Relaxed structures from a DFT study of one He atom in organosilicate glass (SiCOH) with one methyl group to each Si (modelled as Si22C22O33H66)

They can include metastable forms, forms that only their symmetry keeps from distorting, and reference structures, such as a clean host or a free molecule. Many lattices were held, and may come from another functional. Learned potentials proposed many of the starting structures, and made any amorphous part.

A cell of the film with one added He (22 C, 66 H, 1 He, 33 O and 22 Si atoms), relaxed in r2SCAN+rVV10:
144
Lattice="11.7805 -0.0868 0.4694 -0.0951 12.0112 -0.5051 0.4679 -0.5009 11.1745" pbc="T T T"
O 1.075 5.558 0.03
O 0.859 10.743 0.282
C 10.47 0.21 0.548
H 10.916 1.209 0.556
Si 2.55 5.67 0.724
H 7.918 9.346 0.719
Si 2.446 10.804 0.656
H 2.792 1.227 0.942
H 5.49 8.923 0.914
H 10.197 3.566 1.093
O 2.801 7.226 1.091
C 8.797 8.812 1.093
H 7.262 11.689 1.082
O 7.195 2.708 1.203
H 9.305 5.086 1.216
H 10.118 -0.007 1.563
H 4.21 0.467 1.641
H 8.44 7.931 1.637
C 3.116 0.468 1.658
H 5.651 7.351 1.704
C 9.598 4.186 1.769
C 5.263 8.369 1.831
H 9.308 9.47 1.798
O 2.725 9.749 1.86
H 2.559 3.553 2.012
H 0.765 1.499 2.092
Si 3.436 8.305 2.144
C 6.787 11.847 2.056
C 2.709 4.614 2.228
H 6.07 0.551 2.41
Si 8.12 3.286 2.421
H 6.358 10.902 2.398
H 10.256 4.506 2.583
H 3.73 4.721 2.614
H 2.79 0.762 2.659
H 5.813 8.832 2.656
C 0.153 2.045 2.811
H 0.448 3.098 2.792
H 10.891 1.899 2.962
H 2.017 4.904 3.025
H 6.764 5.276 2.959
H 11.276 9.061 3.091
O 8.617 1.979 3.281
O 9.244 11.53 3.445
C 7.053 4.361 3.49
Si 8.074 0.529 3.771
H 6.137 3.829 3.771
C 3.054 7.819 3.887
H 9.789 8.473 3.86
H 1.976 7.701 4.04
C 10.681 9.087 4.011
H 3.538 6.873 4.15
H 3.415 11.192 4.174
H 7.559 4.647 4.417
H 4.668 0.505 4.503
Si 0.271 1.365 4.508
Si 10.281 10.82 4.489
O 11.658 11.682 4.511
H 3.411 8.577 4.593
H 11.271 8.625 4.809
He 9.886 5.791 4.856
H 7.505 8.861 4.885
O 1.746 1.597 5.14
H 0.552 4.95 5.077
H 4.069 4.861 5.091
C 4.067 -0.05 5.229
O 7.336 0.714 5.212
H 6.645 10.343 5.324
H 1.384 9.856 5.37
H 4.655 11.466 5.42
C 7.142 9.457 5.731
O 10.926 2.015 5.882
H 5.45 5.569 5.949
O 9.595 10.882 5.975
Si 2.9 1.043 6.142
C 1.035 5.003 6.06
C 4.505 5.032 6.08
H 1.676 5.889 6.067
H 1.664 4.114 6.17
O 6.191 2.815 6.332
H 6.395 8.859 6.261
H 7.648 6.574 6.405
C 1.102 9.637 6.405
Si 7.179 1.564 6.571
H 3.823 5.672 6.644
H 1.316 8.583 6.599
O 3.612 2.371 6.744
Si 8.556 9.951 6.818
Si 4.815 3.439 6.945
H 11.799 9.687 6.961
O 8.597 2.094 7.096
H 8.261 5.146 7.248
Si 10.189 2.32 7.291
O 9.387 8.659 7.323
O 2.217 0.232 7.376
C 7.962 6.189 7.382
O 10.367 3.907 7.593
Si 1.967 10.776 7.561
O 6.498 0.612 7.699
O 10.806 6.497 7.68
Si 11.51 5.032 7.818
H 5.18 7.864 7.818
O 3.454 10.209 7.926
H 7.096 6.211 8.049
Si 9.373 7.194 8.024
O 8.053 10.789 8.125
H 10.726 0.246 8.483
O 4.991 3.699 8.538
H 1.466 7.709 8.496
C 10.843 1.316 8.676
H 11.906 1.512 8.848
H 2.831 6.624 8.837
C 5.365 8.256 8.822
H 7.745 3.778 8.947
O 1.131 10.989 8.936
Si 6.985 -0.167 9.041
H 6.448 8.355 8.957
Si 4.524 9.876 9.106
H 2.167 2.787 9.211
O 5.618 11.083 9.162
O 12.086 4.837 9.334
C 1.977 7.147 9.283
H 3.063 1.302 9.549
H 5.012 7.505 9.537
H 10.3 1.552 9.596
O 9.298 7.402 9.636
C 2.869 2.316 9.908
Si 4.419 3.305 10.012
C 8.016 3.729 10.003
Si 0.813 5.938 10.043
H 2.365 7.86 10.015
O 7.578 0.877 10.12
H 9.108 3.687 10.068
O 11.256 9.07 10.332
H 7.691 4.668 10.47
O 3.772 9.829 10.535
Si 12.056 10.439 10.704
Si 7.2 2.304 10.833
O 5.578 2.472 10.794
O 4.144 4.708 10.806
Si 10.315 7.839 10.837
H 2.359 2.253 10.875
H 10.073 -0.277 11.052
O 11.299 6.584 11.18

A cell of the film with one added He (22 C, 66 H, 1 He, 33 O and 22 Si atoms), relaxed in r2SCAN+rVV10:
144
Lattice="11.7805 -0.0868 0.4694 -0.0951 12.0112 -0.5051 0.4679 -0.5009 11.1745" pbc="T T T"
O 1.071 5.55 0.03
O 0.853 10.753 0.277
C 10.459 0.207 0.537
H 10.904 1.207 0.547
Si 2.543 5.66 0.729
H 7.892 9.318 0.694
Si 2.437 10.806 0.659
H 5.466 8.939 0.887
H 2.798 1.228 0.954
H 10.19 3.569 1.084
O 2.793 7.215 1.103
C 8.777 8.8 1.078
H 7.245 11.692 1.088
O 7.181 2.723 1.207
H 9.309 5.094 1.223
H 10.105 -0.011 1.55
H 8.429 7.918 1.626
C 3.111 0.465 1.671
H 4.206 0.458 1.662
H 5.655 7.371 1.678
C 9.595 4.187 1.766
C 5.254 8.384 1.807
H 9.274 9.469 1.782
O 2.706 9.741 1.857
H 2.555 3.537 2.011
H 0.77 1.519 2.091
Si 3.433 8.304 2.142
C 2.713 4.597 2.227
H 6.065 0.576 2.409
Si 8.114 3.296 2.421
H 6.33 10.925 2.408
C 6.868 -0.149 2.565
H 10.255 4.494 2.584
H 3.742 4.696 2.596
H 5.808 8.856 2.625
H 2.781 0.759 2.67
C 0.146 2.052 2.81
H 0.422 3.11 2.795
H 10.887 1.889 2.956
H 2.038 4.886 3.038
H 6.763 5.291 2.954
H 11.257 9.074 3.078
He 11.796 6.389 3.193
O 8.606 1.99 3.284
O 9.236 11.54 3.441
C 7.067 4.386 3.494
Si 8.065 0.538 3.773
H 6.161 3.858 3.809
C 3.077 7.824 3.892
H 9.781 8.478 3.859
C 10.671 9.098 4.003
H 3.554 6.872 4.144
H 2.002 7.723 4.069
H 3.418 11.183 4.171
H 7.597 4.69 4.403
H 4.668 0.5 4.5
Si 0.269 1.368 4.504
Si 10.272 10.828 4.484
O 11.651 11.686 4.505
H 3.462 8.577 4.591
H 11.271 8.637 4.795
H 7.488 8.884 4.886
O 1.747 1.594 5.131
H 4.074 4.856 5.082
H 0.536 4.953 5.063
C 4.067 -0.056 5.226
O 7.332 0.718 5.218
H 1.37 9.869 5.365
H 6.617 10.346 5.367
H 4.655 11.463 5.419
C 7.134 9.461 5.75
O 10.932 2.022 5.885
C 1.031 4.995 6.041
H 5.442 5.573 5.954
H 1.683 5.874 6.043
O 9.588 10.891 5.972
Si 2.899 1.038 6.135
H 1.65 4.099 6.139
C 4.5 5.029 6.075
O 6.195 2.821 6.343
H 6.407 8.842 6.285
H 7.701 6.553 6.355
C 1.118 9.62 6.401
Si 7.181 1.567 6.579
H 3.808 5.663 6.635
H 1.384 8.574 6.572
O 3.615 2.365 6.737
Si 8.558 9.957 6.821
Si 4.811 3.439 6.945
H 11.813 9.622 6.982
O 8.601 2.096 7.097
Si 10.193 2.324 7.293
H 8.257 5.143 7.266
O 9.398 8.668 7.32
O 2.212 0.228 7.368
C 7.975 6.195 7.354
O 10.371 3.91 7.598
Si 1.968 10.772 7.557
O 6.504 0.614 7.707
O 10.816 6.501 7.658
Si 11.517 5.036 7.807
H 5.156 7.851 7.838
O 3.459 10.219 7.93
H 7.089 6.258 7.991
Si 9.383 7.196 8.008
O 8.062 10.792 8.133
H 10.713 0.25 8.493
O 4.974 3.705 8.538
H 1.469 7.718 8.511
C 10.846 1.32 8.679
H 11.914 1.502 8.839
C 5.359 8.255 8.835
H 7.719 3.777 8.942
H 2.838 6.639 8.859
O 1.124 10.982 8.927
Si 6.99 -0.165 9.049
H 6.444 8.353 8.951
Si 4.524 9.88 9.112
H 2.154 2.781 9.217
O 5.626 11.079 9.167
O 12.097 4.848 9.324
C 1.979 7.157 9.3
H 3.058 1.298 9.546
H 10.316 1.569 9.602
O 9.306 7.389 9.621
H 5.016 7.513 9.564
C 2.861 2.31 9.909
Si 4.409 3.302 10.011
C 8.003 3.729 9.995
H 9.096 3.684 10.046
Si 0.814 5.939 10.045
H 2.357 7.869 10.036
O 7.58 0.877 10.132
O 11.253 9.065 10.334
H 7.687 4.671 10.463
O 3.769 9.838 10.539
Si 12.049 10.438 10.698
Si 7.192 2.306 10.834
O 5.57 2.468 10.789
O 4.137 4.703 10.808
Si 10.31 7.832 10.831
H 2.357 2.241 10.878
H 10.065 -0.28 11.038
O 11.296 6.579 11.182

A cell of the film with one added He (22 C, 66 H, 1 He, 33 O and 22 Si atoms), relaxed in r2SCAN+rVV10:
144
Lattice="11.7805 -0.0868 0.4694 -0.0951 12.0112 -0.5051 0.4679 -0.5009 11.1745" pbc="T T T"
O 1.059 5.553 0.009
O 0.842 10.763 0.289
C 10.443 0.204 0.538
H 10.892 1.202 0.542
Si 2.529 5.673 0.71
Si 2.426 10.817 0.669
H 7.886 9.284 0.761
H 5.454 8.951 0.868
H 2.813 1.242 0.989
H 10.232 3.436 0.983
H 9.408 4.995 1.102
O 2.773 7.229 1.084
C 8.778 8.758 1.116
H 7.276 11.679 1.081
O 7.172 2.764 1.236
H 10.086 -0.006 1.552
H 5.643 7.371 1.637
H 4.202 0.444 1.704
C 3.108 0.466 1.701
C 9.685 4.097 1.665
H 8.443 7.865 1.654
C 5.246 8.384 1.782
H 9.29 9.414 1.821
O 2.699 9.745 1.86
H 2.558 3.556 2.003
C 6.791 11.857 2.046
H 0.73 1.422 2.089
Si 3.426 8.305 2.128
C 2.687 4.621 2.215
H 6.088 0.573 2.38
Si 8.187 3.303 2.404
H 10.387 4.415 2.443
H 6.342 10.923 2.393
H 3.702 4.746 2.612
H 5.804 8.844 2.604
H 2.772 0.753 2.7
C 0.153 2.006 2.808
H 0.485 3.046 2.76
H 6.988 5.391 2.937
H 10.884 1.889 2.978
H 1.983 4.904 3.004
H 11.249 9.044 3.122
O 8.619 1.985 3.282
He 4.642 2.53 3.514
C 7.29 4.499 3.499
O 9.237 11.535 3.456
Si 8.07 0.536 3.77
H 6.397 4.053 3.944
C 3.082 7.816 3.878
H 9.76 8.468 3.896
C 10.654 9.081 4.041
H 3.568 6.868 4.13
H 2.007 7.704 4.056
H 3.382 11.128 4.216
H 7.935 4.823 4.324
Si 0.279 1.348 4.511
Si 10.265 10.821 4.506
O 11.65 11.668 4.53
H 4.697 0.385 4.566
H 3.459 8.573 4.576
H 11.243 8.624 4.843
H 7.469 8.879 4.929
H 0.481 5.002 5.029
O 1.766 1.57 5.122
H 4.058 4.832 5.082
O 7.32 0.718 5.208
C 4.05 -0.131 5.278
H 1.373 9.856 5.37
H 6.625 10.371 5.364
H 4.592 11.363 5.497
C 7.117 9.484 5.774
O 10.955 2.019 5.893
C 0.992 5.022 6
H 5.408 5.569 5.967
H 1.654 5.893 6.006
O 9.578 10.899 5.99
Si 2.896 1.01 6.149
H 1.603 4.117 6.073
C 4.474 5.008 6.078
O 6.193 2.821 6.331
H 6.369 8.894 6.312
H 7.645 6.582 6.386
C 1.12 9.608 6.405
Si 7.181 1.568 6.57
H 3.767 5.629 6.634
H 1.392 8.564 6.579
O 3.623 2.333 6.742
Si 8.545 9.972 6.845
Si 4.807 3.421 6.945
H 11.814 9.602 6.982
O 8.605 2.096 7.074
Si 10.194 2.328 7.288
H 8.234 5.158 7.254
O 9.377 8.676 7.337
O 2.177 0.229 7.383
C 7.944 6.206 7.371
O 10.357 3.917 7.583
Si 1.951 10.768 7.566
O 6.512 0.627 7.714
O 10.787 6.509 7.676
Si 11.499 5.046 7.789
H 5.163 7.873 7.844
O 3.45 10.236 7.939
H 7.071 6.245 8.028
Si 9.354 7.204 8.024
O 8.064 10.813 8.16
H 10.719 0.262 8.499
O 4.979 3.685 8.537
H 1.443 7.733 8.504
C 10.833 1.334 8.688
C 5.347 8.27 8.848
H 11.895 1.531 8.869
H 2.823 6.669 8.852
O 1.101 10.962 8.933
H 7.708 3.78 8.951
H 6.43 8.36 8.988
Si 6.987 -0.146 9.065
Si 4.515 9.898 9.12
H 2.152 2.773 9.226
O 5.619 11.096 9.172
O 12.108 4.845 9.292
C 1.955 7.174 9.292
H 3.064 1.296 9.561
H 10.281 1.575 9.6
O 9.272 7.403 9.637
H 4.984 7.526 9.565
C 2.862 2.309 9.919
Si 4.406 3.308 10.015
C 8.001 3.74 10.003
H 9.093 3.688 10.045
Si 0.802 5.937 10.023
H 2.32 7.886 10.035
O 7.566 0.896 10.156
O 11.235 9.054 10.366
H 7.695 4.688 10.464
O 3.758 9.859 10.546
Si 12.032 10.431 10.712
O 5.565 2.492 10.815
O 4.126 4.719 10.791
Si 10.29 7.818 10.845
H 2.358 2.241 10.889
Si 7.186 2.329 10.859
H 10.052 -0.286 11.035
O 11.27 6.553 11.158

A cell of the film with one added He (22 C, 66 H, 1 He, 33 O and 22 Si atoms), relaxed in r2SCAN+rVV10:
144
Lattice="11.7805 -0.0868 0.4694 -0.0951 12.0112 -0.5051 0.4679 -0.5009 11.1745" pbc="T T T"
O 1.127 5.621 0.029
O 0.835 10.807 0.267
C 10.426 0.239 0.533
H 10.859 1.244 0.535
Si 2.62 5.684 0.691
H 7.896 9.344 0.666
Si 2.415 10.812 0.663
H 2.898 1.22 0.984
H 7.323 11.762 1.029
H 10.238 3.576 1.094
O 2.962 7.223 1.062
C 8.774 8.822 1.062
O 7.229 2.703 1.19
H 9.33 5.087 1.19
H 5.562 8.947 1.354
H 10.086 0.02 1.551
H 8.417 7.939 1.603
C 3.134 0.442 1.715
H 4.225 0.378 1.765
C 9.625 4.197 1.757
H 9.261 9.49 1.775
O 2.618 9.72 1.848
H 2.592 3.548 1.942
H 0.745 1.439 2.055
C 2.747 4.604 2.182
Si 3.34 8.305 2.229
C 5.178 8.51 2.281
H 6.431 10.908 2.31
H 6.102 0.564 2.369
Si 8.143 3.302 2.407
H 5.672 7.542 2.425
C 6.929 -0.137 2.508
H 10.27 4.535 2.576
H 3.761 4.693 2.593
H 2.768 0.751 2.696
H 0.494 3.056 2.742
C 0.167 2.013 2.78
H 6.754 5.283 2.874
H 10.897 1.897 2.953
H 2.039 4.882 2.968
H 11.272 9.058 3.083
H 5.469 9.157 3.116
O 8.628 2.01 3.298
C 7.076 4.403 3.446
O 9.267 11.55 3.423
Si 8.093 0.543 3.75
H 6.181 3.869 3.781
H 9.767 8.486 3.83
H 1.629 7.621 3.896
C 2.717 7.743 3.877
C 10.665 9.088 3.996
H 3.173 6.787 4.154
H 3.42 11.138 4.19
H 7.603 4.749 4.342
H 4.703 0.424 4.505
Si 0.297 1.353 4.484
Si 10.279 10.822 4.477
O 11.661 11.675 4.521
H 2.989 8.467 4.653
H 11.237 8.615 4.801
H 7.497 8.826 4.871
O 1.786 1.569 5.089
H 0.601 4.929 5.093
H 4.095 4.872 5.07
C 4.083 -0.105 5.235
O 7.34 0.688 5.189
H 6.643 10.313 5.304
H 1.293 9.902 5.375
H 4.654 11.411 5.444
C 7.138 9.427 5.715
O 10.982 2.039 5.865
H 5.475 5.569 5.938
O 9.574 10.877 5.955
Si 2.924 1.025 6.114
C 1.07 4.979 6.083
C 4.532 5.028 6.061
H 1.718 5.86 6.096
H 1.689 4.085 6.204
H 6.39 8.833 6.248
O 6.221 2.809 6.289
H 7.682 6.536 6.385
C 1.049 9.665 6.415
Si 7.205 1.555 6.541
H 3.85 5.658 6.638
H 1.276 8.61 6.587
O 3.645 2.357 6.696
Si 8.548 9.93 6.799
Si 4.846 3.425 6.908
O 8.631 2.089 7.038
H 11.749 9.704 7.008
Si 10.219 2.313 7.266
H 8.257 5.128 7.287
O 9.397 8.65 7.303
O 2.22 0.246 7.357
C 7.975 6.18 7.379
O 10.397 3.891 7.609
O 10.821 6.485 7.645
Si 1.939 10.799 7.557
O 6.529 0.623 7.688
Si 11.531 5.027 7.823
H 5.144 7.876 7.817
O 3.414 10.212 7.935
H 7.1 6.241 8.031
Si 9.393 7.184 8.005
O 8.036 10.757 8.11
H 10.738 0.212 8.418
O 5.027 3.665 8.503
H 1.457 7.764 8.496
C 10.846 1.278 8.641
H 11.903 1.474 8.845
H 2.825 6.669 8.793
C 5.33 8.263 8.824
H 7.796 3.714 8.912
O 1.102 11.042 8.925
Si 6.984 -0.181 9.026
H 6.413 8.358 8.96
Si 4.496 9.887 9.106
O 5.597 11.088 9.128
H 2.189 2.773 9.211
O 12.095 4.868 9.349
C 1.984 7.191 9.264
H 3.093 1.287 9.525
H 4.972 7.513 9.536
H 10.279 1.487 9.552
O 9.333 7.389 9.617
C 2.904 2.299 9.893
Si 4.455 3.288 9.98
H 9.173 3.572 10.01
C 8.083 3.664 9.964
Si 0.837 5.979 10.043
H 2.39 7.892 9.996
O 7.587 0.835 10.126
O 11.247 9.103 10.322
H 7.814 4.62 10.425
O 3.758 9.855 10.545
Si 12.028 10.484 10.691
Si 7.233 2.278 10.819
O 5.614 2.47 10.778
O 4.178 4.701 10.75
Si 10.325 7.858 10.826
H 2.411 2.226 10.869
H 10.026 -0.263 11.042
He 6.741 6.538 11.076
O 11.329 6.626 11.194

A cell of the film with one added He (22 C, 66 H, 1 He, 33 O and 22 Si atoms), relaxed in r2SCAN+rVV10:
144
Lattice="11.7805 -0.0868 0.4694 -0.0951 12.0112 -0.5051 0.4679 -0.5009 11.1745" pbc="T T T"
O 1.097 5.559 -0.02
O 0.834 10.802 0.308
C 10.444 0.234 0.529
H 10.889 1.234 0.527
Si 2.582 5.658 0.655
H 7.889 9.278 0.749
Si 2.413 10.818 0.708
O 2.873 7.211 1.011
H 7.335 11.721 1.037
H 2.899 1.227 1.066
C 8.78 8.756 1.111
H 5.498 8.919 1.128
O 7.302 2.679 1.181
H 10.297 3.584 1.162
H 9.379 5.089 1.257
H 10.089 0.028 1.544
H 8.443 7.858 1.642
C 3.126 0.44 1.789
H 4.216 0.37 1.848
C 9.666 4.194 1.819
H 9.278 9.413 1.826
H 2.568 3.541 1.94
O 2.634 9.703 1.867
C 6.844 11.855 2.006
H 0.766 1.431 2.088
H 5.667 7.43 2.065
C 5.199 8.421 2.056
C 2.725 4.601 2.159
Si 3.356 8.267 2.162
H 6.421 10.899 2.323
H 6.124 0.557 2.36
Si 8.177 3.281 2.424
H 3.741 4.697 2.562
H 10.292 4.525 2.655
H 2.753 0.74 2.771
C 0.176 1.998 2.809
H 0.493 3.044 2.777
H 2.023 4.892 2.947
H 6.768 5.249 2.859
H 5.607 8.988 2.9
H 10.91 1.873 2.971
H 11.285 9.027 3.123
O 8.652 1.983 3.309
C 7.071 4.368 3.439
O 9.274 11.515 3.433
H 6.166 3.831 3.741
Si 8.107 0.518 3.754
C 2.808 7.717 3.837
H 1.726 7.549 3.87
H 9.786 8.45 3.879
C 10.679 9.062 4.036
H 3.308 6.796 4.151
H 3.408 11.128 4.186
H 7.565 4.713 4.353
H 4.689 0.418 4.524
Si 0.288 1.334 4.512
Si 10.286 10.8 4.498
O 11.668 11.652 4.536
H 3.047 8.489 4.574
H 11.257 8.603 4.845
H 7.528 8.874 4.824
H 0.498 4.975 5.032
O 1.763 1.558 5.147
H 4.076 4.823 5.084
C 4.069 -0.123 5.244
O 7.349 0.672 5.189
H 6.671 10.361 5.249
H 1.345 9.867 5.396
H 4.639 11.382 5.446
C 7.14 9.463 5.664
O 10.947 2.006 5.873
C 0.998 5.008 6.007
H 5.382 5.588 6.011
H 1.652 5.885 6.012
O 9.579 10.874 5.975
Si 2.914 0.993 6.147
H 1.614 4.109 6.097
C 4.472 4.986 6.091
H 6.36 8.87 6.148
O 6.202 2.796 6.254
C 1.111 9.608 6.433
Si 7.188 1.549 6.532
H 7.57 6.588 6.453
He 3.862 7.875 6.644
H 1.358 8.554 6.584
O 3.641 2.315 6.74
H 3.733 5.558 6.656
Si 8.524 9.941 6.797
Si 4.838 3.391 6.919
H 11.809 9.626 7.032
O 8.601 2.087 7.059
H 8.226 5.146 7.237
Si 10.191 2.312 7.271
O 9.347 8.65 7.312
O 2.229 0.198 7.39
C 7.923 6.183 7.408
O 10.361 3.898 7.577
Si 1.978 10.748 7.589
O 6.494 0.622 7.671
O 10.772 6.493 7.652
Si 11.493 5.036 7.784
Si 9.346 7.19 8.023
H 5.811 8.175 7.97
O 3.465 10.19 7.978
H 7.083 6.179 8.107
O 7.998 10.767 8.104
H 10.692 0.238 8.478
O 5.065 3.622 8.511
H 1.433 7.751 8.492
C 10.836 1.307 8.66
H 11.907 1.479 8.814
H 2.809 6.671 8.797
O 1.123 10.976 8.948
Si 6.977 -0.141 9.024
H 7.828 3.815 8.962
C 5.474 8.351 8.992
H 2.249 2.651 9.205
Si 4.539 9.929 9.173
O 5.594 11.173 9.188
O 12.09 4.853 9.294
C 1.958 7.18 9.263
H 4.879 7.488 9.304
H 3.193 1.209 9.591
H 10.313 1.564 9.585
O 9.301 7.407 9.634
H 6.367 8.386 9.628
C 2.966 2.228 9.916
Si 4.485 3.266 9.991
C 8.106 3.747 10.015
Si 0.815 5.945 10.011
H 2.348 7.882 10.004
O 7.628 0.902 10.07
H 9.197 3.688 10.072
O 11.242 9.077 10.377
H 7.797 4.682 10.499
O 3.766 9.891 10.589
O 4.157 4.688 10.725
Si 12.036 10.458 10.719
Si 7.28 2.315 10.822
O 5.661 2.506 10.819
Si 10.309 7.829 10.848
H 2.46 2.178 10.887
H 10.051 -0.263 11.028
O 11.3 6.573 11.168

A cell of the film with one added He (22 C, 66 H, 1 He, 33 O and 22 Si atoms), relaxed in r2SCAN+rVV10:
144
Lattice="11.7805 -0.0868 0.4694 -0.0951 12.0112 -0.5051 0.4679 -0.5009 11.1745" pbc="T T T"
O 1.108 5.624 0.004
O 0.815 10.809 0.247
C 10.411 0.237 0.499
H 10.844 1.241 0.5
H 7.877 9.344 0.631
Si 2.395 10.816 0.645
Si 2.6 5.684 0.669
H 2.889 1.223 0.973
H 10.228 3.546 1.039
O 2.951 7.225 1.028
C 8.749 8.814 1.029
H 7.305 11.771 1.003
H 9.342 5.069 1.138
O 7.211 2.712 1.165
H 5.55 8.943 1.346
H 10.068 0.019 1.515
H 8.384 7.93 1.562
C 3.114 0.443 1.706
C 9.631 4.177 1.705
H 9.237 9.474 1.748
H 4.205 0.373 1.763
O 2.598 9.718 1.824
H 2.57 3.556 1.93
H 0.737 1.449 2.035
C 2.721 4.613 2.166
Si 3.319 8.303 2.203
H 6.085 0.567 2.349
C 5.157 8.506 2.268
H 6.418 10.91 2.282
Si 8.142 3.304 2.372
H 5.644 7.535 2.412
C 6.914 -0.133 2.483
H 10.288 4.509 2.516
H 3.733 4.706 2.581
H 2.743 0.754 2.685
H 0.469 3.061 2.725
C 0.152 2.015 2.761
H 6.787 5.306 2.845
H 10.883 1.888 2.932
H 2.009 4.893 2.948
H 5.444 9.149 3.107
H 11.249 9.051 3.066
O 8.617 2.012 3.266
C 7.101 4.424 3.418
O 9.253 11.553 3.398
Si 8.08 0.548 3.723
H 6.201 3.904 3.764
C 2.686 7.733 3.844
H 9.741 8.489 3.815
H 1.598 7.618 3.856
C 10.642 9.088 3.978
H 3.134 6.773 4.118
H 3.424 11.105 4.193
H 7.641 4.767 4.308
H 4.687 0.402 4.473
Si 0.289 1.35 4.462
Si 10.264 10.826 4.453
O 11.648 11.673 4.494
H 2.957 8.451 4.626
H 11.211 8.616 4.786
H 7.461 8.822 4.873
H 4.09 4.859 5.047
O 1.783 1.558 5.059
H 0.572 4.923 5.057
C 4.081 -0.12 5.219
O 7.33 0.698 5.164
H 6.637 10.33 5.291
H 1.275 9.901 5.351
H 4.663 11.419 5.431
C 7.12 9.442 5.712
O 10.984 2.04 5.851
H 5.461 5.562 5.924
O 9.562 10.888 5.932
C 1.051 4.979 6.041
C 4.519 5.018 6.041
H 1.697 5.862 6.044
Si 2.917 1.012 6.088
H 1.673 4.087 6.159
O 6.218 2.811 6.283
H 7.708 6.53 6.321
H 6.366 8.87 6.261
C 1.045 9.651 6.392
Si 7.201 1.554 6.523
H 3.831 5.648 6.61
H 1.288 8.598 6.551
O 3.638 2.344 6.67
Si 8.543 9.939 6.781
Si 4.832 3.417 6.891
O 8.628 2.083 7.018
H 11.745 9.674 6.997
Si 10.215 2.315 7.249
O 2.208 0.235 7.33
H 8.23 5.132 7.27
C 7.967 6.191 7.331
O 9.395 8.656 7.272
Si 1.933 10.788 7.533
O 10.385 3.895 7.587
O 10.814 6.489 7.617
O 6.527 0.614 7.664
Si 11.523 5.03 7.791
H 5.16 7.872 7.82
O 3.411 10.206 7.912
H 7.077 6.288 7.958
Si 9.384 7.188 7.97
O 8.041 10.76 8.101
H 10.716 0.223 8.426
O 4.999 3.656 8.487
H 1.44 7.762 8.466
C 10.843 1.29 8.631
H 11.906 1.473 8.819
H 2.816 6.684 8.785
C 5.318 8.257 8.832
H 7.736 3.72 8.883
O 1.094 11.029 8.9
Si 6.979 -0.184 9.008
H 6.397 8.346 9
Si 4.486 9.885 9.091
O 5.594 11.081 9.106
H 2.167 2.76 9.18
C 1.965 7.2 9.245
O 12.097 4.869 9.314
H 3.059 1.273 9.522
H 10.291 1.522 9.546
H 4.935 7.508 9.532
O 9.314 7.391 9.582
C 2.873 2.291 9.875
C 8.03 3.675 9.933
Si 4.427 3.275 9.963
H 9.121 3.609 9.974
Si 0.822 5.98 10.015
H 2.356 7.912 9.975
O 7.575 0.838 10.106
O 11.231 9.098 10.299
H 7.739 4.625 10.395
O 3.74 9.87 10.525
O 4.157 4.688 10.735
Si 12.013 10.479 10.665
H 2.371 2.235 10.847
Si 7.206 2.278 10.796
O 5.584 2.451 10.758
Si 10.304 7.853 10.795
H 10.012 -0.266 11.005
He 6.76 6.576 11.058
O 11.304 6.616 11.159
